Relaxed structures from a DFT study of the aqueous equilibrium [TiCl3(H2O)3]⁺ + Cl⁻ ⇌ [TiCl4(H2O)2] + H2O

They can include metastable forms and fragments. Learned potentials proposed many of the starting structures.

A dissolved species (4 Cl, 4 H, 2 O and 1 Ti atoms, singlet), relaxed in B3LYP-D4 in a continuum of water:
11
pbc="F F F"
Ti 0.702 0.557 0.079
Cl -1.028 2.061 0.344
Cl 1.884 1.211 1.877
Cl 1.836 1.751 -1.454
Cl 1.824 -1.427 -0.264
O -0.545 -0.685 1.359
O -0.589 -0.227 -1.488
H -0.524 -1.651 1.253
H -1.476 -0.442 1.497
H -0.555 -1.175 -1.701
H -1.527 0.028 -1.503

A dissolved species (4 Cl, 2 H, 1 O and 1 Ti atoms, singlet), relaxed in B3LYP-D4 in a continuum of water:
8
pbc="F F F"
Ti -0.166 -0.638 -0.341
Cl 1.048 0.158 -2.038
Cl 0.681 -1.648 1.457
Cl -0.748 -2.532 -1.391
Cl -2.224 0.159 -0.115
O 0.565 1.158 0.651
H 0.337 1.327 1.582
H 0.507 2.016 0.196

A dissolved species (4 Cl, 2 H, 1 O and 1 Ti atoms, singlet), relaxed in B3LYP-D4 in a continuum of water:
8
pbc="F F F"
Ti 0.664 -0.168 0.286
Cl 0.445 -1.927 -1.04
Cl -0.398 -0.341 2.244
Cl 1.366 1.7 -0.725
Cl 2.68 -0.703 1.111
O -1.278 0.536 -0.393
H -1.393 0.869 -1.3
H -2.085 0.034 -0.183

A dissolved species with 12 outer waters (4 Cl, 28 H, 14 O and 1 Ti atoms, singlet), relaxed in B3LYP-D4 in a continuum of water:
47
pbc="F F F"
Ti 1.875 1.051 1.377
Cl 0.461 2.844 1.908
Cl 3.105 1.299 3.294
Cl 3.228 2.341 0.052
Cl 2.901 -0.923 0.77
O 0.49 -0.144 2.356
O 0.576 0.753 -0.261
H 0.379 -1.098 2.045
H -0.444 0.183 2.495
H 0.477 -0.201 -0.594
H -0.38 1.066 -0.143
O -2.751 -2.028 1.48
H -2.797 -1.767 0.52
H -3.527 -2.581 1.654
O 0.327 4.38 -1.145
H 0.587 4.056 -0.265
H 0.597 3.657 -1.754
O 2.173 -2.21 -2.843
H 2.5 -1.307 -3.086
H 2.932 -2.649 -2.43
O 1.001 2.074 -2.655
H 0.215 1.87 -3.185
H 0.869 1.58 -1.812
O 0.161 -1.676 -1.097
H 0.9 -1.961 -1.693
H 0.232 -2.177 -0.252
O -0.048 -2.558 1.487
H -1.027 -2.576 1.588
H 0.322 -3.334 1.972
O -1.955 1.38 -0.041
H -2.142 1.258 0.916
H -2.172 2.318 -0.277
O 1.118 -4.661 2.801
H 0.731 -5.527 2.595
H 1.051 -4.588 3.766
O -2.57 -1.114 -1.072
H -1.646 -1.396 -1.248
H -2.468 -0.169 -0.814
O -2.366 3.964 -0.778
H -2.839 4.049 -1.619
H -1.424 4.189 -0.985
O 3.008 0.324 -3.494
H 2.312 0.986 -3.267
H 3.159 0.433 -4.445
O -2.112 0.404 2.531
H -2.547 0.674 3.353
H -2.474 -0.486 2.294

A dissolved species with 12 outer waters (4 Cl, 28 H, 14 O and 1 Ti atoms, singlet), relaxed in B3LYP-D4 in a continuum of water:
47
pbc="F F F"
Ti 1.9 1.244 0.783
Cl 0.79 3.267 0.553
Cl 2.958 1.9 2.704
Cl 3.592 1.835 -0.665
Cl 2.627 -0.944 0.956
O 0.227 0.606 1.877
O 0.729 0.596 -0.833
H -0.046 -0.365 1.76
H -0.63 1.109 1.752
H 0.52 -0.395 -0.899
H -0.172 1.042 -0.945
O -0.566 3.346 -3.174
H 0.14 2.694 -3.378
H -0.094 4.132 -2.859
O 3.426 -0.681 -3.068
H 2.728 -0.071 -3.389
H 3.76 -0.24 -2.269
O -3.178 -0.896 1.002
H -3.061 -0.97 0.016
H -4.057 -1.25 1.204
O 0.398 0.094 4.693
H -0.335 0.561 5.122
H 0.385 0.407 3.764
O 2.193 -3.006 -2.225
H 1.994 -3.527 -3.018
H 2.648 -2.193 -2.559
O -0.667 -1.841 1.638
H -1.628 -1.645 1.544
H -0.535 -2.223 2.541
O -1.614 1.667 -1.274
H -1.913 1.996 -0.401
H -1.379 2.428 -1.857
O -0.104 -2.576 4.204
H 0.045 -1.641 4.49
H -0.849 -2.89 4.737
O 1.254 1.14 -3.531
H 1.112 0.944 -2.578
H 0.622 0.569 -3.994
O -2.195 1.617 1.435
H -2.644 2.156 2.103
H -2.694 0.764 1.379
O -2.519 -0.932 -1.631
H -1.652 -1.386 -1.548
H -2.276 0.019 -1.648
O 0.031 -1.902 -1.023
H -0.06 -2.15 -0.078
H 0.787 -2.41 -1.416
